Relaxed structures from a DFT study of an adlayer of atomic O on Mo/N-terminated β-Mo2N(001)

They can include metastable forms and reference structures, such as a clean host or a free molecule. Learned potentials proposed many of the starting structures, and made any amorphous part.

A slab (Mo72N36O10), relaxed in rev-vdW-DF2 with the first 72 atoms held:
118
Lattice="12.0037 0 0 -3.0009 9.0027 0 0 0 25" pbc="T T F"
Mo 1.511 1.5 6
Mo 7.512 1.5 6
Mo -1.49 4.501 6
Mo 4.511 4.501 6
Mo 1.51 7.502 6
Mo 7.512 7.502 6
N 0.01 0 6.094
N 6.012 0 6.094
N 3.011 3.001 6.094
N 9.013 3.001 6.094
N 0.01 6.002 6.094
N 6.012 6.002 6.094
Mo 4.511 1.5 6.188
Mo 10.513 1.5 6.188
Mo 1.511 4.501 6.188
Mo 7.512 4.501 6.188
Mo -1.49 7.502 6.188
Mo 4.511 7.502 6.188
Mo 3.011 0 7.997
Mo 9.013 0 7.997
Mo 0.01 3.001 7.997
Mo 6.012 3.001 7.997
Mo 3.011 6.002 7.997
Mo 9.013 6.002 7.997
N 1.511 1.5 8.091
N 7.512 1.5 8.091
N -1.49 4.501 8.091
N 4.511 4.501 8.091
N 1.51 7.502 8.091
N 7.512 7.502 8.091
Mo 0.01 0 8.185
Mo 6.012 0 8.185
Mo 3.011 3.001 8.185
Mo 9.013 3.001 8.185
Mo 0.01 6.002 8.185
Mo 6.012 6.002 8.185
Mo 4.511 1.5 9.993
Mo 10.513 1.5 9.993
Mo 1.511 4.501 9.993
Mo 7.512 4.501 9.993
Mo -1.49 7.502 9.993
Mo 4.511 7.502 9.993
N 3.011 0 10.088
N 9.013 0 10.088
N 0.01 3.001 10.088
N 6.012 3.001 10.088
N 3.011 6.002 10.088
N 9.013 6.002 10.088
Mo 1.511 1.5 10.182
Mo 7.512 1.5 10.182
Mo -1.49 4.501 10.182
Mo 4.511 4.501 10.182
Mo 1.51 7.502 10.182
Mo 7.512 7.502 10.182
Mo 0.01 0 11.99
Mo 6.012 0 11.99
Mo 3.011 3.001 11.99
Mo 9.013 3.001 11.99
Mo 0.01 6.002 11.99
Mo 6.012 6.002 11.99
N 4.511 1.5 12.084
N 10.513 1.5 12.084
N 1.511 4.501 12.084
N 7.512 4.501 12.084
N -1.49 7.502 12.084
N 4.511 7.502 12.084
Mo 3.011 0 12.178
Mo 9.013 0 12.178
Mo 0.01 3.001 12.178
Mo 6.012 3.001 12.178
Mo 3.011 6.002 12.178
Mo 9.013 6.002 12.178
Mo 1.48 1.513 14.017
Mo -1.468 4.512 13.975
Mo 4.525 4.525 14.038
Mo 7.534 7.511 14.002
N 5.98 0.044 14.053
N 11.99 0.024 14.111
Mo 7.464 1.544 14.122
Mo 4.498 1.597 14.133
N 2.974 3.046 14.134
N 8.98 3.058 14.087
Mo 1.502 4.526 14.102
Mo 7.423 4.474 14.097
N 0.013 6.009 14.136
Mo 1.51 7.535 14.079
Mo 10.547 1.614 14.162
N 6.022 6.021 14.19
Mo 4.537 7.467 14.191
Mo -1.481 7.503 14.259
Mo 9.097 6.087 15.938
Mo -0.13 2.928 16.018
Mo 3.066 6.099 15.951
Mo -0.082 8.9 15.968
Mo 5.957 8.973 16.01
N 1.527 1.48 16.128
Mo 5.902 3.034 16.069
N -1.45 4.544 16.097
N 7.525 7.44 16.122
Mo 3.253 8.798 16.09
N 7.5 1.583 16.208
O 7.622 4.356 16.191
O 1.381 4.459 16.21
N 4.606 4.666 16.165
N 1.496 7.508 16.209
O 10.776 1.161 16.279
O 4.598 1.404 16.333
Mo 9.183 2.909 16.469
Mo 3.235 2.99 16.467
Mo -0.201 6.218 16.582
Mo -2.731 8.714 16.618
Mo 5.697 6.372 16.77
O 4.759 8.139 17.349
O 9.309 2.829 18.157
O 3.088 3.042 18.154
O -0.306 6.236 18.263
O -2.607 8.594 18.294
O 5.919 6.042 18.419

A slab (Mo72N36O10), relaxed in rev-vdW-DF2 with the first 72 atoms held:
118
Lattice="12.0037 0 0 -3.0009 9.0027 0 0 0 25" pbc="T T F"
Mo 1.511 1.5 6
Mo 7.512 1.5 6
Mo -1.49 4.501 6
Mo 4.511 4.501 6
Mo 1.51 7.502 6
Mo 7.512 7.502 6
N 0.01 0 6.094
N 6.012 0 6.094
N 3.011 3.001 6.094
N 9.013 3.001 6.094
N 0.01 6.002 6.094
N 6.012 6.002 6.094
Mo 4.511 1.5 6.188
Mo 10.513 1.5 6.188
Mo 1.511 4.501 6.188
Mo 7.512 4.501 6.188
Mo -1.49 7.502 6.188
Mo 4.511 7.502 6.188
Mo 3.011 0 7.997
Mo 9.013 0 7.997
Mo 0.01 3.001 7.997
Mo 6.012 3.001 7.997
Mo 3.011 6.002 7.997
Mo 9.013 6.002 7.997
N 1.511 1.5 8.091
N 7.512 1.5 8.091
N -1.49 4.501 8.091
N 4.511 4.501 8.091
N 1.51 7.502 8.091
N 7.512 7.502 8.091
Mo 0.01 0 8.185
Mo 6.012 0 8.185
Mo 3.011 3.001 8.185
Mo 9.013 3.001 8.185
Mo 0.01 6.002 8.185
Mo 6.012 6.002 8.185
Mo 4.511 1.5 9.993
Mo 10.513 1.5 9.993
Mo 1.511 4.501 9.993
Mo 7.512 4.501 9.993
Mo -1.49 7.502 9.993
Mo 4.511 7.502 9.993
N 3.011 0 10.088
N 9.013 0 10.088
N 0.01 3.001 10.088
N 6.012 3.001 10.088
N 3.011 6.002 10.088
N 9.013 6.002 10.088
Mo 1.511 1.5 10.182
Mo 7.512 1.5 10.182
Mo -1.49 4.501 10.182
Mo 4.511 4.501 10.182
Mo 1.51 7.502 10.182
Mo 7.512 7.502 10.182
Mo 0.01 0 11.99
Mo 6.012 0 11.99
Mo 3.011 3.001 11.99
Mo 9.013 3.001 11.99
Mo 0.01 6.002 11.99
Mo 6.012 6.002 11.99
N 4.511 1.5 12.084
N 10.513 1.5 12.084
N 1.511 4.501 12.084
N 7.512 4.501 12.084
N -1.49 7.502 12.084
N 4.511 7.502 12.084
Mo 3.011 0 12.178
Mo 9.013 0 12.178
Mo 0.01 3.001 12.178
Mo 6.012 3.001 12.178
Mo 3.011 6.002 12.178
Mo 9.013 6.002 12.178
Mo 7.491 1.535 13.995
N 2.985 3.017 13.972
Mo -1.464 4.5 13.974
Mo 1.517 7.509 13.999
Mo 7.498 7.54 13.986
N 11.987 0.025 14.101
N 5.976 0.059 14.1
Mo 1.479 1.492 14.075
N 8.983 3.054 14.1
Mo 4.526 4.541 14.12
N 0.012 6.021 14.098
N 5.973 6.053 14.109
Mo 4.535 1.59 14.217
Mo 10.522 1.578 14.162
Mo 1.478 4.528 14.204
Mo 7.435 4.491 14.152
Mo 4.494 7.565 14.169
Mo -1.487 7.528 14.25
Mo 3.002 3.084 15.924
Mo 9.096 6.125 15.886
Mo -0.064 2.996 16.031
Mo 2.914 5.846 16.039
Mo 5.928 8.923 16.005
Mo -0.018 8.971 15.973
N 7.577 1.527 16.12
Mo 6.067 3.068 16.07
N -1.476 4.574 16.107
N 1.508 7.516 16.111
N 7.564 7.514 16.096
N 1.549 1.521 16.202
O 10.777 1.213 16.252
O 4.841 1.33 16.313
O 7.792 4.231 16.267
N 4.52 4.543 16.263
O 1.121 4.82 16.31
O 4.733 7.185 16.271
Mo 9.348 2.857 16.509
Mo 6.249 5.706 16.502
Mo 3.308 8.856 16.486
Mo -0.267 6.329 16.621
Mo -2.705 8.758 16.597
O 9.344 2.695 18.199
O 6.424 5.769 18.192
O 3.306 8.715 18.179
O -0.41 6.473 18.293
O -2.625 8.629 18.276

A slab (Mo72N36O12), relaxed in rev-vdW-DF2 with the first 72 atoms held:
120
Lattice="12.0037 0 0 -3.0009 9.0027 0 0 0 25" pbc="T T F"
Mo 1.511 1.5 6
Mo 7.512 1.5 6
Mo -1.49 4.501 6
Mo 4.511 4.501 6
Mo 1.51 7.502 6
Mo 7.512 7.502 6
N 0.01 0 6.094
N 6.012 0 6.094
N 3.011 3.001 6.094
N 9.013 3.001 6.094
N 0.01 6.002 6.094
N 6.012 6.002 6.094
Mo 4.511 1.5 6.188
Mo 10.513 1.5 6.188
Mo 1.511 4.501 6.188
Mo 7.512 4.501 6.188
Mo -1.49 7.502 6.188
Mo 4.511 7.502 6.188
Mo 3.011 0 7.997
Mo 9.013 0 7.997
Mo 0.01 3.001 7.997
Mo 6.012 3.001 7.997
Mo 3.011 6.002 7.997
Mo 9.013 6.002 7.997
N 1.511 1.5 8.091
N 7.512 1.5 8.091
N -1.49 4.501 8.091
N 4.511 4.501 8.091
N 1.51 7.502 8.091
N 7.512 7.502 8.091
Mo 0.01 0 8.185
Mo 6.012 0 8.185
Mo 3.011 3.001 8.185
Mo 9.013 3.001 8.185
Mo 0.01 6.002 8.185
Mo 6.012 6.002 8.185
Mo 4.511 1.5 9.993
Mo 10.513 1.5 9.993
Mo 1.511 4.501 9.993
Mo 7.512 4.501 9.993
Mo -1.49 7.502 9.993
Mo 4.511 7.502 9.993
N 3.011 0 10.088
N 9.013 0 10.088
N 0.01 3.001 10.088
N 6.012 3.001 10.088
N 3.011 6.002 10.088
N 9.013 6.002 10.088
Mo 1.511 1.5 10.182
Mo 7.512 1.5 10.182
Mo -1.49 4.501 10.182
Mo 4.511 4.501 10.182
Mo 1.51 7.502 10.182
Mo 7.512 7.502 10.182
Mo 0.01 0 11.99
Mo 6.012 0 11.99
Mo 3.011 3.001 11.99
Mo 9.013 3.001 11.99
Mo 0.01 6.002 11.99
Mo 6.012 6.002 11.99
N 4.511 1.5 12.084
N 10.513 1.5 12.084
N 1.511 4.501 12.084
N 7.512 4.501 12.084
N -1.49 7.502 12.084
N 4.511 7.502 12.084
Mo 3.011 0 12.178
Mo 9.013 0 12.178
Mo 0.01 3.001 12.178
Mo 6.012 3.001 12.178
Mo 3.011 6.002 12.178
Mo 9.013 6.002 12.178
Mo 1.468 1.508 13.976
Mo 7.509 1.541 13.97
Mo -1.494 4.543 13.97
Mo 4.469 4.509 13.976
Mo 1.507 7.543 13.97
Mo 7.47 7.51 13.976
N 5.941 0.117 14.127
N 11.901 0.073 14.133
Mo 4.367 1.543 14.119
Mo 10.47 1.641 14.122
N 2.898 3.074 14.133
N 8.942 3.118 14.126
Mo 7.368 4.544 14.119
Mo 1.467 4.642 14.122
N -0.061 6.119 14.127
N 5.899 6.074 14.133
Mo -1.636 7.544 14.119
Mo 4.468 7.643 14.122
Mo 3.079 0.202 16.006
Mo -0.189 2.933 16.006
Mo 6.08 3.202 16.006
Mo 2.811 5.934 16.006
Mo 9.081 6.203 16.006
Mo 5.812 8.935 16.006
N 1.403 1.461 16.12
N 7.55 1.607 16.114
N 4.404 4.461 16.12
N -1.453 4.608 16.114
N 7.405 7.463 16.12
N 1.548 7.609 16.114
O 10.543 1.232 16.254
O 4.779 1.474 16.251
O 1.541 4.233 16.254
O 7.78 4.474 16.25
O 4.542 7.234 16.254
O -1.223 7.476 16.25
Mo 3.048 2.711 16.564
Mo 9.299 2.963 16.552
Mo 6.048 5.712 16.564
Mo 0.295 5.964 16.552
Mo 9.049 8.713 16.563
Mo 3.296 8.965 16.552
O 9.196 2.9 18.24
O 0.193 5.901 18.24
O 3.192 8.903 18.24
O 3.105 2.816 18.251
O 6.106 5.817 18.251
O -2.895 8.817 18.25

A slab (Mo72N36O12), relaxed in rev-vdW-DF2 with the first 72 atoms held:
120
Lattice="12.0037 0 0 -3.0009 9.0027 0 0 0 25" pbc="T T F"
Mo 1.511 1.5 6
Mo 7.512 1.5 6
Mo -1.49 4.501 6
Mo 4.511 4.501 6
Mo 1.51 7.502 6
Mo 7.512 7.502 6
N 0.01 0 6.094
N 6.012 0 6.094
N 3.011 3.001 6.094
N 9.013 3.001 6.094
N 0.01 6.002 6.094
N 6.012 6.002 6.094
Mo 4.511 1.5 6.188
Mo 10.513 1.5 6.188
Mo 1.511 4.501 6.188
Mo 7.512 4.501 6.188
Mo -1.49 7.502 6.188
Mo 4.511 7.502 6.188
Mo 3.011 0 7.997
Mo 9.013 0 7.997
Mo 0.01 3.001 7.997
Mo 6.012 3.001 7.997
Mo 3.011 6.002 7.997
Mo 9.013 6.002 7.997
N 1.511 1.5 8.091
N 7.512 1.5 8.091
N -1.49 4.501 8.091
N 4.511 4.501 8.091
N 1.51 7.502 8.091
N 7.512 7.502 8.091
Mo 0.01 0 8.185
Mo 6.012 0 8.185
Mo 3.011 3.001 8.185
Mo 9.013 3.001 8.185
Mo 0.01 6.002 8.185
Mo 6.012 6.002 8.185
Mo 4.511 1.5 9.993
Mo 10.513 1.5 9.993
Mo 1.511 4.501 9.993
Mo 7.512 4.501 9.993
Mo -1.49 7.502 9.993
Mo 4.511 7.502 9.993
N 3.011 0 10.088
N 9.013 0 10.088
N 0.01 3.001 10.088
N 6.012 3.001 10.088
N 3.011 6.002 10.088
N 9.013 6.002 10.088
Mo 1.511 1.5 10.182
Mo 7.512 1.5 10.182
Mo -1.49 4.501 10.182
Mo 4.511 4.501 10.182
Mo 1.51 7.502 10.182
Mo 7.512 7.502 10.182
Mo 0.01 0 11.99
Mo 6.012 0 11.99
Mo 3.011 3.001 11.99
Mo 9.013 3.001 11.99
Mo 0.01 6.002 11.99
Mo 6.012 6.002 11.99
N 4.511 1.5 12.084
N 10.513 1.5 12.084
N 1.511 4.501 12.084
N 7.512 4.501 12.084
N -1.49 7.502 12.084
N 4.511 7.502 12.084
Mo 3.011 0 12.178
Mo 9.013 0 12.178
Mo 0.01 3.001 12.178
Mo 6.012 3.001 12.178
Mo 3.011 6.002 12.178
Mo 9.013 6.002 12.178
Mo 1.504 7.483 13.944
Mo 1.474 1.513 13.962
Mo 7.495 1.549 14.001
Mo -1.504 4.526 13.987
Mo 4.503 4.502 13.983
Mo 7.478 7.521 13.991
N 11.955 0.038 14.087
N 5.942 0.066 14.125
Mo 10.439 1.542 14.134
Mo 4.551 1.61 14.1
N 2.993 2.994 14.139
N 8.951 3.077 14.107
N -0.014 6.035 14.085
N 5.918 6.074 14.102
Mo 4.482 7.641 14.117
Mo 1.498 4.506 14.245
Mo 7.418 4.549 14.159
Mo -1.582 7.468 14.174
Mo 0.016 3.039 15.929
Mo 2.897 5.918 15.917
Mo 8.917 0.016 16.019
Mo 6.042 3.156 16.022
Mo 9.067 6.114 15.997
N 1.481 1.513 16.081
N 7.481 1.604 16.117
N -1.466 4.524 16.102
N 4.429 4.489 16.124
N 1.52 7.483 16.062
N 7.462 7.492 16.097
O 10.661 1.179 16.238
O 4.666 1.511 16.201
O 4.659 7.335 16.249
O 7.785 4.349 16.27
O -1.136 7.186 16.276
Mo 3.002 0.002 16.351
Mo 9.265 2.807 16.509
Mo 2.711 3.231 16.532
Mo 6.118 5.753 16.471
Mo -2.822 8.763 16.467
Mo 3.206 8.934 16.502
Mo 0.31 5.702 16.588
O 3.073 0.068 18.041
O 9.328 2.774 18.198
O 2.62 3.29 18.213
O 6.237 5.776 18.164
O -2.799 8.702 18.158
O 3.148 8.907 18.184
O 0.444 5.548 18.26

A slab (Mo72N36O12), relaxed in rev-vdW-DF2 with the first 72 atoms held:
120
Lattice="12.0037 0 0 -3.0009 9.0027 0 0 0 25" pbc="T T F"
Mo 1.511 1.5 6
Mo 7.512 1.5 6
Mo -1.49 4.501 6
Mo 4.511 4.501 6
Mo 1.51 7.502 6
Mo 7.512 7.502 6
N 0.01 0 6.094
N 6.012 0 6.094
N 3.011 3.001 6.094
N 9.013 3.001 6.094
N 0.01 6.002 6.094
N 6.012 6.002 6.094
Mo 4.511 1.5 6.188
Mo 10.513 1.5 6.188
Mo 1.511 4.501 6.188
Mo 7.512 4.501 6.188
Mo -1.49 7.502 6.188
Mo 4.511 7.502 6.188
Mo 3.011 0 7.997
Mo 9.013 0 7.997
Mo 0.01 3.001 7.997
Mo 6.012 3.001 7.997
Mo 3.011 6.002 7.997
Mo 9.013 6.002 7.997
N 1.511 1.5 8.091
N 7.512 1.5 8.091
N -1.49 4.501 8.091
N 4.511 4.501 8.091
N 1.51 7.502 8.091
N 7.512 7.502 8.091
Mo 0.01 0 8.185
Mo 6.012 0 8.185
Mo 3.011 3.001 8.185
Mo 9.013 3.001 8.185
Mo 0.01 6.002 8.185
Mo 6.012 6.002 8.185
Mo 4.511 1.5 9.993
Mo 10.513 1.5 9.993
Mo 1.511 4.501 9.993
Mo 7.512 4.501 9.993
Mo -1.49 7.502 9.993
Mo 4.511 7.502 9.993
N 3.011 0 10.088
N 9.013 0 10.088
N 0.01 3.001 10.088
N 6.012 3.001 10.088
N 3.011 6.002 10.088
N 9.013 6.002 10.088
Mo 1.511 1.5 10.182
Mo 7.512 1.5 10.182
Mo -1.49 4.501 10.182
Mo 4.511 4.501 10.182
Mo 1.51 7.502 10.182
Mo 7.512 7.502 10.182
Mo 0.01 0 11.99
Mo 6.012 0 11.99
Mo 3.011 3.001 11.99
Mo 9.013 3.001 11.99
Mo 0.01 6.002 11.99
Mo 6.012 6.002 11.99
N 4.511 1.5 12.084
N 10.513 1.5 12.084
N 1.511 4.501 12.084
N 7.512 4.501 12.084
N -1.49 7.502 12.084
N 4.511 7.502 12.084
Mo 3.011 0 12.178
Mo 9.013 0 12.178
Mo 0.01 3.001 12.178
Mo 6.012 3.001 12.178
Mo 3.011 6.002 12.178
Mo 9.013 6.002 12.178
Mo 1.498 7.512 13.949
Mo 1.464 1.516 13.959
Mo 7.525 1.543 14.017
Mo -1.509 4.524 13.984
Mo 4.501 4.511 13.997
Mo 7.468 7.503 13.988
N 11.929 0.047 14.133
N 5.959 0.073 14.095
Mo 4.542 1.628 14.106
Mo 10.473 1.572 14.064
N 2.968 3.014 14.13
N 8.991 3.048 14.145
Mo 7.465 4.509 14.142
N 5.951 6.034 14.108
N -0.037 6.063 14.09
Mo -1.618 7.5 14.133
Mo 4.472 7.58 14.152
Mo 1.492 4.533 14.261
Mo 2.912 5.946 15.905
Mo -0.054 3.049 15.951
Mo 6.08 3.131 16.035
Mo 9.072 6.146 16.016
Mo 5.875 8.94 16.005
N 1.405 1.443 16.088
N -1.491 4.544 16.132
N 4.423 4.45 16.126
N 7.428 7.444 16.119
N 1.525 7.54 16.053
O 10.493 1.312 16.214
O 4.884 1.405 16.206
N 7.602 1.602 16.165
O -1.242 7.403 16.241
O 7.817 4.359 16.272
O 4.729 7.218 16.283
Mo 3.125 0.256 16.399
Mo 3.305 8.908 16.447
Mo 2.582 3.103 16.495
Mo 6.112 5.68 16.538
Mo 0.27 5.835 16.523
Mo 9.048 8.719 16.494
Mo 9.264 2.913 16.84
O 3.128 0.227 18.087
O 3.267 8.777 18.139
O 2.511 3.342 18.163
O 0.432 5.662 18.188
O 6.246 5.676 18.227
O -2.957 8.878 18.18
O 9.273 3.005 18.499

A slab (Mo72N36O12), relaxed in rev-vdW-DF2 with the first 72 atoms held:
120
Lattice="12.0037 0 0 -3.0009 9.0027 0 0 0 25" pbc="T T F"
Mo 1.511 1.5 6
Mo 7.512 1.5 6
Mo -1.49 4.501 6
Mo 4.511 4.501 6
Mo 1.51 7.502 6
Mo 7.512 7.502 6
N 0.01 0 6.094
N 6.012 0 6.094
N 3.011 3.001 6.094
N 9.013 3.001 6.094
N 0.01 6.002 6.094
N 6.012 6.002 6.094
Mo 4.511 1.5 6.188
Mo 10.513 1.5 6.188
Mo 1.511 4.501 6.188
Mo 7.512 4.501 6.188
Mo -1.49 7.502 6.188
Mo 4.511 7.502 6.188
Mo 3.011 0 7.997
Mo 9.013 0 7.997
Mo 0.01 3.001 7.997
Mo 6.012 3.001 7.997
Mo 3.011 6.002 7.997
Mo 9.013 6.002 7.997
N 1.511 1.5 8.091
N 7.512 1.5 8.091
N -1.49 4.501 8.091
N 4.511 4.501 8.091
N 1.51 7.502 8.091
N 7.512 7.502 8.091
Mo 0.01 0 8.185
Mo 6.012 0 8.185
Mo 3.011 3.001 8.185
Mo 9.013 3.001 8.185
Mo 0.01 6.002 8.185
Mo 6.012 6.002 8.185
Mo 4.511 1.5 9.993
Mo 10.513 1.5 9.993
Mo 1.511 4.501 9.993
Mo 7.512 4.501 9.993
Mo -1.49 7.502 9.993
Mo 4.511 7.502 9.993
N 3.011 0 10.088
N 9.013 0 10.088
N 0.01 3.001 10.088
N 6.012 3.001 10.088
N 3.011 6.002 10.088
N 9.013 6.002 10.088
Mo 1.511 1.5 10.182
Mo 7.512 1.5 10.182
Mo -1.49 4.501 10.182
Mo 4.511 4.501 10.182
Mo 1.51 7.502 10.182
Mo 7.512 7.502 10.182
Mo 0.01 0 11.99
Mo 6.012 0 11.99
Mo 3.011 3.001 11.99
Mo 9.013 3.001 11.99
Mo 0.01 6.002 11.99
Mo 6.012 6.002 11.99
N 4.511 1.5 12.084
N 10.513 1.5 12.084
N 1.511 4.501 12.084
N 7.512 4.501 12.084
N -1.49 7.502 12.084
N 4.511 7.502 12.084
Mo 3.011 0 12.178
Mo 9.013 0 12.178
Mo 0.01 3.001 12.178
Mo 6.012 3.001 12.178
Mo 3.011 6.002 12.178
Mo 9.013 6.002 12.178
Mo 1.467 1.508 13.976
Mo 7.509 1.543 13.97
Mo -1.494 4.544 13.971
Mo 4.469 4.509 13.976
Mo 1.508 7.544 13.97
Mo 7.47 7.51 13.976
N 5.941 0.118 14.127
N 11.9 0.073 14.132
Mo 4.367 1.544 14.12
Mo 10.469 1.642 14.121
N 2.897 3.074 14.132
N 8.942 3.119 14.127
Mo 7.367 4.545 14.12
Mo 1.466 4.643 14.121
N -0.061 6.12 14.127
N 5.898 6.075 14.132
Mo -1.637 7.545 14.12
Mo 4.467 7.644 14.121
Mo 3.08 0.204 16.006
Mo -0.191 2.934 16.006
Mo 6.081 3.205 16.006
Mo 2.809 5.934 16.006
Mo 9.082 6.206 16.007
Mo 5.811 8.935 16.006
N 1.402 1.461 16.119
N 7.55 1.609 16.113
N 4.403 4.462 16.119
N -1.453 4.61 16.114
N 7.404 7.463 16.119
N 1.548 7.611 16.114
O 10.54 1.234 16.254
O 4.779 1.476 16.25
O 1.538 4.234 16.254
O 7.78 4.477 16.25
O 4.538 7.235 16.254
O -1.223 7.478 16.251
Mo 3.046 2.713 16.562
Mo 9.298 2.966 16.555
Mo 6.047 5.714 16.562
Mo 0.295 5.967 16.555
Mo 9.049 8.716 16.562
Mo 3.296 8.968 16.555
O 3.1 2.819 18.25
O 9.191 2.907 18.243
O 6.101 5.82 18.249
O 0.19 5.907 18.244
O -2.9 8.82 18.25
O 3.192 8.907 18.243

A slab (Mo72N36O14), relaxed in rev-vdW-DF2 with the first 72 atoms held:
122
Lattice="12.0037 0 0 -3.0009 9.0027 0 0 0 25" pbc="T T F"
Mo 1.511 1.5 6
Mo 7.512 1.5 6
Mo -1.49 4.501 6
Mo 4.511 4.501 6
Mo 1.51 7.502 6
Mo 7.512 7.502 6
N 0.01 0 6.094
N 6.012 0 6.094
N 3.011 3.001 6.094
N 9.013 3.001 6.094
N 0.01 6.002 6.094
N 6.012 6.002 6.094
Mo 4.511 1.5 6.188
Mo 10.513 1.5 6.188
Mo 1.511 4.501 6.188
Mo 7.512 4.501 6.188
Mo -1.49 7.502 6.188
Mo 4.511 7.502 6.188
Mo 3.011 0 7.997
Mo 9.013 0 7.997
Mo 0.01 3.001 7.997
Mo 6.012 3.001 7.997
Mo 3.011 6.002 7.997
Mo 9.013 6.002 7.997
N 1.511 1.5 8.091
N 7.512 1.5 8.091
N -1.49 4.501 8.091
N 4.511 4.501 8.091
N 1.51 7.502 8.091
N 7.512 7.502 8.091
Mo 0.01 0 8.185
Mo 6.012 0 8.185
Mo 3.011 3.001 8.185
Mo 9.013 3.001 8.185
Mo 0.01 6.002 8.185
Mo 6.012 6.002 8.185
Mo 4.511 1.5 9.993
Mo 10.513 1.5 9.993
Mo 1.511 4.501 9.993
Mo 7.512 4.501 9.993
Mo -1.49 7.502 9.993
Mo 4.511 7.502 9.993
N 3.011 0 10.088
N 9.013 0 10.088
N 0.01 3.001 10.088
N 6.012 3.001 10.088
N 3.011 6.002 10.088
N 9.013 6.002 10.088
Mo 1.511 1.5 10.182
Mo 7.512 1.5 10.182
Mo -1.49 4.501 10.182
Mo 4.511 4.501 10.182
Mo 1.51 7.502 10.182
Mo 7.512 7.502 10.182
Mo 0.01 0 11.99
Mo 6.012 0 11.99
Mo 3.011 3.001 11.99
Mo 9.013 3.001 11.99
Mo 0.01 6.002 11.99
Mo 6.012 6.002 11.99
N 4.511 1.5 12.084
N 10.513 1.5 12.084
N 1.511 4.501 12.084
N 7.512 4.501 12.084
N -1.49 7.502 12.084
N 4.511 7.502 12.084
Mo 3.011 0 12.178
Mo 9.013 0 12.178
Mo 0.01 3.001 12.178
Mo 6.012 3.001 12.178
Mo 3.011 6.002 12.178
Mo 9.013 6.002 12.178
Mo 7.512 1.532 13.936
Mo 7.498 7.496 13.934
Mo 1.474 1.506 13.972
Mo 4.457 4.529 13.973
Mo -1.503 4.55 13.978
Mo 1.497 7.531 13.975
N 5.941 0.113 14.09
N 11.903 0.075 14.107
Mo 4.345 1.525 14.109
Mo 10.495 1.658 14.117
N 2.91 3.068 14.132
N 8.947 3.094 14.119
Mo 1.466 4.618 14.121
Mo 7.475 4.594 14.148
N -0.058 6.103 14.116
N 5.922 6.07 14.088
Mo 4.386 7.53 14.145
Mo -1.603 7.553 14.128
Mo 3.051 0.171 16.009
Mo -0.159 2.95 16.008
Mo 2.837 5.927 16.022
Mo 9.088 6.174 16.008
N 7.443 7.477 16.047
N 1.399 1.47 16.112
N 7.585 1.568 16.067
N 4.426 4.457 16.12
N -1.445 4.612 16.124
N 1.51 7.58 16.104
O 10.587 1.254 16.23
O 4.746 1.434 16.211
Mo 6.098 3.131 16.325
O 1.568 4.229 16.252
O 7.821 4.444 16.277
O 4.551 7.204 16.274
O -1.216 7.431 16.262
Mo 5.869 8.92 16.337
Mo 6.087 5.737 16.434
Mo 3.254 8.929 16.41
Mo 9.086 8.723 16.503
Mo 3.047 2.706 16.554
Mo 9.325 2.962 16.565
Mo 0.294 5.934 16.552
O 6.158 3.031 18.026
O 5.949 8.863 18.037
O 6.224 5.844 18.117
O 3.122 8.864 18.098
O 3.064 2.799 18.237
O 9.285 2.911 18.246
O 0.244 5.853 18.24
O -2.865 8.775 18.192
